Relaxed structures from a DFT study of H at the coincidence interface of Mo(110) with N-terminated WC-type TaN(0001)

They can include metastable forms and reference structures, such as a clean host or a free molecule. Learned potentials proposed many of the starting structures, and made any amorphous part.

A periodic cell (HMo89N56Ta42), relaxed in r2SCAN with the first 43 atoms held:
188
Lattice="0 7.7175 0 -13.6428 0 0 0.6107 1.8029 22.695" pbc="T T T"
Ta -2.503 2.002 19.205
Ta -5.38 2.527 19.199
Ta -0.578 4.255 19.222
Ta -3.467 4.739 19.202
Ta -6.343 5.292 19.223
Ta -1.54 6.986 19.209
Ta -4.421 7.488 19.194
Ta -7.311 8.058 19.226
Ta 0.396 9.234 19.241
Ta -8.296 3.112 19.259
Ta -11.268 3.704 19.316
Ta -9.288 5.874 19.284
Ta -12.262 6.477 19.276
Ta -10.272 8.638 19.3
N -6.949 1.996 20.497
N -7.91 4.771 20.52
N -5.987 6.945 20.514
N -8.869 7.511 20.513
N -9.873 2.564 20.58
N -13.005 3.226 20.629
N -2.207 3.646 20.614
N -5.044 4.138 20.58
N -0.305 5.943 20.621
N -3.147 6.373 20.606
N -12.034 8.201 20.637
N -1.248 8.647 20.626
N -4.09 9.1 20.596
N -10.993 5.407 20.696
Mo -2.553 1.939 22.058
Mo -5.4 2.187 22.071
Mo -0.736 4.326 22.074
Mo -3.5 4.634 22.053
Mo -12.505 6.724 22.143
Mo -1.613 6.983 22.061
Mo -4.436 7.294 22.051
Mo 0.211 9.377 22.099
Mo -10.798 1.793 22.237
Mo -8.129 2.03 22.219
Mo -9.119 4.539 22.16
Mo -6.352 4.677 22.176
Mo -9.86 7.12 22.222
Mo -7.203 7.239 22.205
Mo -11.783 4.179 22.285
Mo -2.382 1.41 1.629
Mo -7.859 1.489 1.622
Mo -5.099 1.49 1.609
Mo -3.28 4.018 1.608
Mo -6.014 4.065 1.603
Mo -1.466 6.515 1.639
Mo -6.923 6.638 1.625
Mo -4.191 6.618 1.6
Mo -11.501 3.933 1.743
Mo -0.564 3.916 1.675
Mo -8.786 4.032 1.654
Mo -12.421 6.475 1.732
Mo -9.682 6.586 1.733
Mo -13.327 1.322 1.754
Mo -10.593 1.4 1.758
Mo -9.66 2.706 3.931
Mo -1.506 2.741 3.905
Mo -6.942 2.761 3.878
Mo -4.22 2.765 3.857
Mo -13.329 5.285 3.935
Mo -10.577 5.275 3.943
Mo -7.842 5.311 3.89
Mo -5.123 5.341 3.863
Mo -2.408 5.32 3.884
Mo -8.749 7.867 3.921
Mo -6.033 7.916 3.864
Mo -3.313 7.899 3.87
Mo -0.596 7.869 3.925
Mo -12.42 2.706 3.959
Mo -11.496 7.846 3.961
Mo -10.594 1.425 6.146
Mo -7.846 1.426 6.125
Mo -5.13 1.451 6.08
Mo -2.406 1.476 6.106
Mo -11.511 4.004 6.144
Mo -8.764 3.996 6.137
Mo -6.042 4.013 6.077
Mo -3.307 4.046 6.094
Mo -9.669 6.572 6.131
Mo -6.943 6.574 6.098
Mo -4.221 6.608 6.091
Mo -1.505 6.623 6.131
Mo -13.336 1.459 6.159
Mo -0.602 4.044 6.151
Mo -12.428 6.592 6.153
Mo -9.682 2.641 8.342
Mo -4.207 2.809 8.284
Mo -7.879 5.203 8.346
Mo -10.642 5.28 8.323
Mo -5.128 5.314 8.294
Mo -8.78 7.779 8.337
Mo -6.052 7.824 8.343
Mo -3.308 7.999 8.335
Mo -6.952 2.641 8.363
Mo -12.389 2.719 8.402
Mo -1.489 2.842 8.396
Mo -13.311 5.336 8.406
Mo -2.407 5.436 8.376
Mo -11.476 7.839 8.385
Mo -0.573 7.952 8.407
H -9.558 4.285 9.655
Mo -10.262 1.024 10.638
Mo -13.161 1.432 10.63
Mo -2.426 1.795 10.607
Mo -5.322 2.506 10.634
Mo -11.231 3.738 10.644
Mo -0.489 4.122 10.621
Mo -3.403 4.549 10.625
Mo -6.326 5.353 10.64
Mo -12.205 6.463 10.634
Mo -1.452 6.805 10.612
Mo -4.362 7.354 10.634
Mo -8.27 3.178 10.677
Mo -9.287 5.993 10.652
Mo -7.33 8.145 10.651
N -4.094 1.377 12.013
N -2.122 3.578 12.034
N -5.092 4.179 12.031
N -3.102 6.324 12.023
N -1.148 8.56 12.047
N -7.046 2.041 12.072
N -9.944 2.622 12.075
N -12.837 3.112 12.056
N -8.015 4.82 12.072
N -10.912 5.372 12.065
N -0.175 5.832 12.056
N -6.078 6.978 12.053
N -8.985 7.586 12.066
N -11.875 8.104 12.064
Ta -2.472 1.96 13.444
Ta -3.45 4.716 13.444
Ta -4.427 7.482 13.446
Ta -13.189 1.451 13.466
Ta -5.403 2.538 13.453
Ta -8.33 3.137 13.485
Ta -11.244 3.685 13.482
Ta -0.518 4.19 13.457
Ta -6.382 5.314 13.462
Ta -9.303 5.897 13.483
Ta -12.217 6.429 13.474
Ta -1.495 6.931 13.45
Ta -7.358 8.086 13.471
Ta -10.274 8.652 13.482
N -4.1 1.433 14.882
N -7.029 2.011 14.912
N -9.954 2.579 14.936
N -12.865 3.114 14.919
N -2.147 3.639 14.887
N -5.077 4.196 14.89
N -8.006 4.777 14.924
N -10.925 5.331 14.934
N -0.196 5.859 14.906
N -3.123 6.391 14.883
N -6.053 6.961 14.899
N -8.982 7.537 14.93
N -11.895 8.083 14.927
N -1.172 8.607 14.895
Ta -2.478 1.994 16.325
Ta -5.403 2.544 16.328
Ta -0.529 4.215 16.344
Ta -3.453 4.746 16.322
Ta -6.379 5.306 16.342
Ta -1.504 6.962 16.332
Ta -4.427 7.502 16.321
Ta -13.199 1.466 16.358
Ta -8.331 3.114 16.37
Ta -11.253 3.677 16.39
Ta -9.306 5.876 16.381
Ta -12.225 6.431 16.375
Ta -7.355 8.068 16.352
Ta -10.28 8.636 16.386
N -4.097 1.436 17.748
N -7.021 2.001 17.768
N -9.958 2.572 17.827
N -12.883 3.141 17.806
N -2.16 3.655 17.761
N -5.07 4.193 17.755
N -8 4.765 17.789
N -10.938 5.334 17.838
N -0.214 5.888 17.787
N -3.129 6.4 17.751
N -6.042 6.951 17.757
N -8.981 7.524 17.803
N -11.912 8.1 17.818
N -1.188 8.63 17.771

A periodic cell (HMo89N56Ta42), relaxed in r2SCAN with the first 43 atoms held:
188
Lattice="0 7.7175 0 -13.6428 0 0 0.6107 1.8029 22.695" pbc="T T T"
Ta -2.503 2.002 19.205
Ta -5.38 2.527 19.199
Ta -0.578 4.255 19.222
Ta -3.467 4.739 19.202
Ta -6.343 5.292 19.223
Ta -1.54 6.986 19.209
Ta -4.421 7.488 19.194
Ta -7.311 8.058 19.226
Ta 0.396 9.234 19.241
Ta -8.296 3.112 19.259
Ta -11.268 3.704 19.316
Ta -9.288 5.874 19.284
Ta -12.262 6.477 19.276
Ta -10.272 8.638 19.3
N -6.949 1.996 20.497
N -7.91 4.771 20.52
N -5.987 6.945 20.514
N -8.869 7.511 20.513
N -9.873 2.564 20.58
N -13.005 3.226 20.629
N -2.207 3.646 20.614
N -5.044 4.138 20.58
N -0.305 5.943 20.621
N -3.147 6.373 20.606
N -12.034 8.201 20.637
N -1.248 8.647 20.626
N -4.09 9.1 20.596
N -10.993 5.407 20.696
Mo -2.553 1.939 22.058
Mo -5.4 2.187 22.071
Mo -0.736 4.326 22.074
Mo -3.5 4.634 22.053
Mo -12.505 6.724 22.143
Mo -1.613 6.983 22.061
Mo -4.436 7.294 22.051
Mo 0.211 9.377 22.099
Mo -10.798 1.793 22.237
Mo -8.129 2.03 22.219
Mo -9.119 4.539 22.16
Mo -6.352 4.677 22.176
Mo -9.86 7.12 22.222
Mo -7.203 7.239 22.205
Mo -11.783 4.179 22.285
Mo -2.385 1.416 1.629
Mo -7.861 1.492 1.623
Mo -5.101 1.496 1.608
Mo -3.283 4.023 1.608
Mo -6.017 4.07 1.604
Mo -1.47 6.521 1.637
Mo -6.925 6.643 1.624
Mo -4.195 6.623 1.599
Mo -11.502 3.939 1.743
Mo -0.566 3.921 1.675
Mo -8.788 4.037 1.654
Mo -12.424 6.48 1.731
Mo -9.685 6.589 1.734
Mo -13.33 1.327 1.753
Mo -10.595 1.406 1.758
Mo -9.662 2.717 3.931
Mo -6.945 2.772 3.876
Mo -4.225 2.776 3.856
Mo -1.511 2.751 3.904
Mo -13.333 5.293 3.933
Mo -10.578 5.284 3.942
Mo -7.848 5.322 3.893
Mo -2.414 5.33 3.882
Mo -5.128 5.352 3.863
Mo -8.754 7.877 3.92
Mo -6.038 7.926 3.864
Mo -3.317 7.909 3.87
Mo -0.602 7.879 3.924
Mo -12.423 2.719 3.958
Mo -11.5 7.856 3.959
Mo -7.852 1.437 6.122
Mo -13.349 1.478 6.149
Mo -10.592 1.45 6.136
Mo -5.138 1.467 6.081
Mo -2.415 1.493 6.106
Mo -8.764 4.012 6.14
Mo -6.045 4.025 6.075
Mo -3.313 4.061 6.094
Mo -0.609 4.058 6.149
Mo -12.434 6.6 6.143
Mo -9.687 6.586 6.141
Mo -6.951 6.592 6.098
Mo -4.226 6.623 6.088
Mo -1.514 6.637 6.13
Mo -11.515 4.023 6.151
Mo -9.689 2.659 8.345
Mo -4.216 2.834 8.29
Mo -7.875 5.221 8.341
Mo -5.133 5.342 8.29
Mo -8.799 7.793 8.345
Mo -6.057 7.849 8.335
Mo -11.568 7.907 8.318
Mo -3.319 8.021 8.338
Mo -6.968 2.664 8.364
Mo -12.392 2.75 8.397
Mo -1.496 2.861 8.396
Mo -10.589 5.255 8.365
Mo -13.31 5.352 8.403
Mo -2.412 5.449 8.377
Mo -0.593 7.967 8.401
H -10.504 6.984 9.669
Mo -10.247 1.003 10.646
Mo -13.167 1.445 10.628
Mo -2.422 1.791 10.604
Mo -5.324 2.483 10.635
Mo -11.223 3.743 10.637
Mo -0.477 4.123 10.619
Mo -3.396 4.543 10.621
Mo -6.313 5.329 10.643
Mo -12.189 6.444 10.64
Mo -1.455 6.818 10.614
Mo -4.361 7.336 10.634
Mo -8.308 3.19 10.656
Mo -9.225 5.924 10.685
Mo -7.318 8.135 10.652
N -4.088 1.367 12.012
N -2.117 3.577 12.036
N -5.083 4.164 12.029
N -0.159 5.834 12.048
N -3.097 6.318 12.023
N -1.144 8.557 12.044
N -7.049 2.032 12.067
N -9.943 2.609 12.062
N -12.839 3.108 12.06
N -8.005 4.8 12.084
N -10.9 5.357 12.072
N -6.071 6.965 12.051
N -8.974 7.572 12.075
N -11.873 8.099 12.061
Ta -2.468 1.956 13.442
Ta -3.444 4.71 13.444
Ta -1.488 6.927 13.448
Ta -4.422 7.475 13.446
Ta -13.184 1.447 13.465
Ta -5.401 2.529 13.451
Ta -8.326 3.125 13.481
Ta -11.239 3.676 13.481
Ta -0.514 4.186 13.456
Ta -6.375 5.305 13.464
Ta -9.297 5.888 13.493
Ta -12.21 6.423 13.475
Ta -7.353 8.077 13.473
Ta -10.27 8.643 13.483
N -4.096 1.428 14.882
N -7.025 2.005 14.911
N -9.951 2.572 14.936
N -12.862 3.11 14.918
N -2.143 3.635 14.886
N -5.073 4.189 14.89
N -8.001 4.768 14.926
N -10.922 5.326 14.936
N -0.192 5.856 14.906
N -3.118 6.387 14.882
N -6.049 6.955 14.9
N -8.978 7.532 14.933
N -11.891 8.078 14.926
N -1.168 8.603 14.894
Ta -2.476 1.991 16.324
Ta -5.4 2.54 16.328
Ta -0.527 4.212 16.344
Ta -3.45 4.743 16.322
Ta -6.376 5.301 16.343
Ta -1.501 6.96 16.332
Ta -4.424 7.498 16.321
Ta -13.196 1.463 16.358
Ta -8.328 3.11 16.37
Ta -11.25 3.673 16.39
Ta -9.303 5.871 16.383
Ta -12.223 6.428 16.375
Ta -7.352 8.064 16.353
Ta -10.278 8.632 16.386
N -4.096 1.434 17.748
N -7.019 1.999 17.768
N -9.957 2.569 17.827
N -12.881 3.14 17.806
N -2.159 3.654 17.761
N -5.069 4.19 17.755
N -7.999 4.762 17.79
N -10.937 5.332 17.838
N -0.213 5.886 17.787
N -3.127 6.399 17.751
N -6.04 6.949 17.757
N -8.98 7.522 17.804
N -11.911 8.098 17.818
N -1.187 8.629 17.771

A periodic cell (HMo88N56Ta42), relaxed in r2SCAN with the first 43 atoms held:
187
Lattice="0 7.7175 0 -13.6428 0 0 0.6107 1.8029 22.695" pbc="T T T"
Ta -2.503 2.002 19.205
Ta -5.38 2.527 19.199
Ta -0.578 4.255 19.222
Ta -3.467 4.739 19.202
Ta -6.343 5.292 19.223
Ta -1.54 6.986 19.209
Ta -4.421 7.488 19.194
Ta -7.311 8.058 19.226
Ta 0.396 9.234 19.241
Ta -8.296 3.112 19.259
Ta -11.268 3.704 19.316
Ta -9.288 5.874 19.284
Ta -12.262 6.477 19.276
Ta -10.272 8.638 19.3
N -6.949 1.996 20.497
N -7.91 4.771 20.52
N -5.987 6.945 20.514
N -8.869 7.511 20.513
N -9.873 2.564 20.58
N -13.005 3.226 20.629
N -2.207 3.646 20.614
N -5.044 4.138 20.58
N -0.305 5.943 20.621
N -3.147 6.373 20.606
N -12.034 8.201 20.637
N -1.248 8.647 20.626
N -4.09 9.1 20.596
N -10.993 5.407 20.696
Mo -2.553 1.939 22.058
Mo -5.4 2.187 22.071
Mo -0.736 4.326 22.074
Mo -3.5 4.634 22.053
Mo -12.505 6.724 22.143
Mo -1.613 6.983 22.061
Mo -4.436 7.294 22.051
Mo 0.211 9.377 22.099
Mo -10.798 1.793 22.237
Mo -8.129 2.03 22.219
Mo -9.119 4.539 22.16
Mo -6.352 4.677 22.176
Mo -9.86 7.12 22.222
Mo -7.203 7.239 22.205
Mo -11.783 4.179 22.285
Mo -2.373 1.4 1.636
Mo -7.852 1.48 1.627
Mo -5.092 1.481 1.616
Mo -3.273 4.008 1.614
Mo -6.007 4.056 1.611
Mo -1.457 6.504 1.647
Mo -6.917 6.629 1.632
Mo -4.186 6.611 1.605
Mo -11.493 3.926 1.749
Mo -0.557 3.905 1.686
Mo -8.781 4.024 1.659
Mo -12.416 6.468 1.74
Mo -9.677 6.575 1.738
Mo -13.32 1.314 1.762
Mo -10.588 1.39 1.765
Mo -9.647 2.687 3.945
Mo -6.927 2.742 3.889
Mo -4.206 2.746 3.873
Mo -1.497 2.729 3.924
Mo -13.314 5.268 3.946
Mo -7.831 5.292 3.898
Mo -5.106 5.32 3.877
Mo -2.396 5.305 3.892
Mo -8.737 7.851 3.936
Mo -6.019 7.9 3.875
Mo -3.301 7.886 3.884
Mo -0.584 7.857 3.94
Mo -12.405 2.692 3.973
Mo -10.561 5.258 3.957
Mo -11.481 7.828 3.974
Mo -7.815 1.396 6.143
Mo -5.113 1.441 6.114
Mo -2.401 1.459 6.136
Mo -6.023 3.987 6.087
Mo -3.312 4.009 6.144
Mo -9.653 6.537 6.149
Mo -6.926 6.551 6.104
Mo -4.206 6.594 6.098
Mo -1.487 6.59 6.137
Mo -13.314 1.435 6.177
Mo -10.57 1.398 6.16
Mo -11.485 3.979 6.17
Mo -8.729 3.961 6.152
Mo -0.587 4.021 6.17
Mo -12.402 6.563 6.175
Mo -5.094 5.293 8.292
Mo -8.77 7.736 8.346
Mo -3.266 7.969 8.331
Mo -9.647 2.598 8.354
Mo -6.924 2.647 8.425
Mo -12.362 2.684 8.417
Mo -4.227 2.771 8.399
Mo -1.48 2.815 8.41
Mo -10.539 5.181 8.385
Mo -7.826 5.165 8.351
Mo -13.275 5.301 8.425
Mo -2.382 5.402 8.389
Mo -11.448 7.786 8.404
Mo -6.031 7.774 8.372
Mo -0.546 7.921 8.42
H -5.856 1.406 9.737
Mo -13.168 1.417 10.636
Mo -2.415 1.803 10.631
Mo -8.374 3.265 10.65
Mo -11.233 3.741 10.648
Mo -0.489 4.106 10.63
Mo -3.414 4.518 10.585
Mo -6.307 5.388 10.642
Mo -9.305 6.028 10.649
Mo -12.202 6.447 10.643
Mo -1.464 6.775 10.615
Mo -10.287 1.027 10.652
Mo -4.335 7.464 10.656
Mo -7.363 8.199 10.666
N -2.132 3.577 12.027
N -3.118 6.358 12.009
N -6.088 7.022 12.04
N -4.048 1.37 12.063
N -7.144 2.055 12.1
N -9.976 2.631 12.083
N -12.858 3.104 12.069
N -5.091 4.291 12.053
N -8.034 4.853 12.056
N -10.924 5.373 12.073
N -0.183 5.828 12.059
N -9.001 7.606 12.072
N -11.891 8.098 12.071
N -1.142 8.56 12.059
Ta -5.418 2.567 13.324
Ta -2.486 1.963 13.44
Ta -3.47 4.741 13.424
Ta -6.383 5.34 13.445
Ta -4.427 7.517 13.443
Ta -13.2 1.452 13.475
Ta -8.347 3.148 13.475
Ta -11.261 3.69 13.489
Ta -0.532 4.192 13.462
Ta -9.314 5.912 13.483
Ta -12.226 6.429 13.481
Ta -1.5 6.934 13.452
Ta -7.378 8.117 13.468
Ta -10.293 8.66 13.491
N -4.112 1.454 14.867
N -7.039 2.03 14.897
N -9.966 2.586 14.941
N -12.875 3.117 14.924
N -2.157 3.647 14.889
N -5.087 4.206 14.862
N -8.015 4.791 14.923
N -10.933 5.337 14.939
N -0.204 5.862 14.911
N -3.13 6.404 14.881
N -6.062 6.979 14.9
N -8.992 7.548 14.933
N -11.905 8.085 14.934
N -1.179 8.611 14.899
Ta -2.487 2.002 16.32
Ta -5.409 2.555 16.296
Ta -0.538 4.218 16.346
Ta -3.461 4.753 16.312
Ta -6.384 5.315 16.332
Ta -1.512 6.967 16.333
Ta -4.435 7.512 16.314
Ta -7.358 8.079 16.346
Ta 0.437 1.468 16.362
Ta -8.334 3.123 16.364
Ta -11.258 3.681 16.393
Ta -9.31 5.882 16.381
Ta -12.231 6.434 16.379
Ta -10.285 8.642 16.389
N -4.104 1.443 17.744
N -5.075 4.194 17.749
N -7.02 2.008 17.763
N -9.96 2.575 17.829
N -12.887 3.143 17.809
N -2.166 3.659 17.761
N -8.002 4.769 17.79
N -10.941 5.337 17.84
N -0.218 5.889 17.789
N -3.133 6.403 17.75
N -6.045 6.956 17.757
N -8.983 7.528 17.805
N -11.915 8.102 17.821
N -1.193 8.633 17.773

A slab (HMo89N56Ta42), relaxed in r2SCAN with the first 43 atoms held:
188
Lattice="0 7.7175 0 -13.6428 0 0 0 0 34.03" pbc="T T F"
Ta -7.311 0.34 13.397
Ta -13.247 1.516 13.412
Ta -2.503 2.002 13.376
Ta -5.38 2.527 13.371
Ta -8.296 3.112 13.43
Ta -0.578 4.255 13.393
Ta -3.467 4.739 13.373
Ta -6.343 5.292 13.394
Ta -12.262 6.477 13.447
Ta -1.54 6.986 13.381
Ta -4.421 7.488 13.366
Ta -10.272 0.92 13.471
Ta -11.268 3.704 13.487
Ta -9.288 5.874 13.455
N -6.949 1.996 14.668
N -7.91 4.771 14.691
N -5.987 6.945 14.685
N -8.869 7.511 14.684
N -12.034 0.483 14.808
N -1.248 0.929 14.797
N -4.09 1.382 14.767
N -9.873 2.564 14.752
N -13.005 3.226 14.801
N -2.207 3.646 14.785
N -5.044 4.138 14.751
N -0.305 5.943 14.792
N -3.147 6.373 14.777
N -10.993 5.407 14.867
Mo -2.553 1.939 16.229
Mo -5.4 2.187 16.242
Mo -0.736 4.326 16.245
Mo -3.5 4.634 16.224
Mo -1.613 6.983 16.233
Mo -4.436 7.294 16.222
Mo -13.432 1.659 16.27
Mo -9.119 4.539 16.331
Mo -6.352 4.677 16.347
Mo -12.505 6.724 16.314
Mo -10.798 1.793 16.408
Mo -8.129 2.03 16.39
Mo -9.86 7.12 16.394
Mo -7.203 7.239 16.376
Mo -11.783 4.179 16.456
H -9.929 2.619 5.441
N -1.169 0.931 6.519
N -4.074 1.487 6.505
N -7.07 2.047 6.518
N -9.937 2.605 6.455
N -12.791 3.118 6.544
N -2.113 3.71 6.516
N -5.057 4.253 6.519
N -8.025 4.776 6.53
N -0.164 5.897 6.542
N -3.089 6.452 6.502
N -6.018 6.994 6.513
N -8.957 7.636 6.543
N -11.845 0.437 6.551
N -10.853 5.319 6.563
Ta -2.474 2.042 7.53
Ta -5.412 2.571 7.539
Ta -3.457 4.776 7.538
Ta -6.397 5.32 7.548
Ta -1.483 6.974 7.544
Ta -4.415 7.537 7.527
Ta -7.304 0.352 7.553
Ta -10.285 0.904 7.625
Ta -13.223 1.458 7.566
Ta -8.287 3.143 7.599
Ta -11.272 3.714 7.631
Ta -0.496 4.216 7.559
Ta -9.281 5.949 7.567
Ta -12.202 6.439 7.584
N -1.169 0.913 9.127
N -4.107 1.457 9.108
N -7.022 2.017 9.131
N -9.959 2.577 9.093
N -2.156 3.662 9.117
N -5.078 4.211 9.12
N -7.996 4.77 9.15
N -0.204 5.88 9.146
N -3.132 6.417 9.102
N -6.067 6.971 9.127
N -11.904 0.355 9.166
N -12.883 3.138 9.157
N -10.954 5.33 9.185
N -9.004 7.511 9.169
Ta -7.361 0.353 10.52
Ta -13.202 1.473 10.534
Ta -2.483 2.009 10.496
Ta -5.404 2.554 10.499
Ta -8.331 3.113 10.534
Ta -0.538 4.227 10.522
Ta -3.457 4.761 10.494
Ta -6.38 5.311 10.513
Ta -1.509 6.977 10.505
Ta -4.432 7.515 10.489
Ta -10.284 0.916 10.558
Ta -11.259 3.677 10.566
Ta -9.312 5.868 10.554
Ta -12.233 6.433 10.558
N -4.1 1.44 11.931
N -7.024 2.003 11.949
N -2.164 3.661 11.946
N -5.072 4.197 11.94
N -3.132 6.407 11.935
N -6.045 6.955 11.939
N -11.912 0.387 12.006
N -1.189 0.92 11.957
N -9.958 2.572 12.01
N -12.885 3.146 11.993
N -8.001 4.763 11.971
N -10.941 5.334 12.025
N -0.219 5.894 11.975
N -8.984 7.522 11.986
Mo -0.846 0.586 18.5
Mo -6.305 0.712 18.494
Mo -3.575 0.688 18.474
Mo -1.766 3.199 18.495
Mo -7.24 3.283 18.494
Mo -4.483 3.28 18.48
Mo -13.589 5.704 18.544
Mo -8.165 5.828 18.525
Mo -2.664 5.805 18.477
Mo -5.4 5.855 18.477
Mo -11.802 0.551 18.596
Mo -9.061 0.661 18.605
Mo -12.706 3.114 18.62
Mo -9.973 3.195 18.625
Mo -10.877 5.729 18.612
Mo -5.416 1.982 20.74
Mo -2.688 1.954 20.734
Mo -3.601 4.541 20.728
Mo -4.5 7.122 20.732
Mo -1.786 7.087 20.745
Mo -13.616 1.924 20.777
Mo -10.868 1.918 20.818
Mo -8.128 1.941 20.787
Mo -11.796 4.487 20.811
Mo -9.035 4.501 20.796
Mo -6.317 4.547 20.759
Mo -0.881 4.511 20.762
Mo -12.7 7.064 20.787
Mo -9.953 7.063 20.802
Mo -7.216 7.101 20.768
Mo -11.792 0.642 23.009
Mo -3.604 0.647 22.954
Mo -0.88 0.647 22.985
Mo -9.044 0.657 23.005
Mo -6.321 0.656 22.98
Mo -12.701 3.216 23.009
Mo -9.965 3.224 23.009
Mo -7.22 3.243 23.009
Mo -4.507 3.22 22.973
Mo -1.798 3.222 22.983
Mo -13.619 5.791 22.999
Mo -10.867 5.793 23.018
Mo -8.138 5.808 23.014
Mo -5.427 5.788 22.981
Mo -2.694 5.795 22.965
Mo -13.611 1.939 25.245
Mo -8.147 1.925 25.178
Mo -5.434 1.954 25.211
Mo -2.691 1.954 25.199
Mo -11.788 4.504 25.249
Mo -3.623 4.54 25.221
Mo -0.878 4.515 25.234
Mo -9.965 7.061 25.229
Mo -7.197 7.07 25.235
Mo -4.495 7.093 25.157
Mo -1.796 7.106 25.241
Mo -10.865 1.91 25.263
Mo -9.026 4.48 25.253
Mo -6.316 4.511 25.266
Mo -12.701 7.077 25.251
Mo -3.686 0.71 27.341
Mo -9.956 3.154 27.327
Mo -1.812 3.235 27.34
Mo -4.412 3.289 27.312
Mo -8.249 5.705 27.337
Mo -2.718 5.859 27.312
Mo -11.785 0.615 27.364
Mo -8.979 0.563 27.359
Mo -0.89 0.68 27.356
Mo -12.672 3.237 27.361
Mo -10.862 5.775 27.355
Mo -0.003 5.781 27.357
Mo -6.752 1.772 27.517
Mo -5.88 7.168 27.527
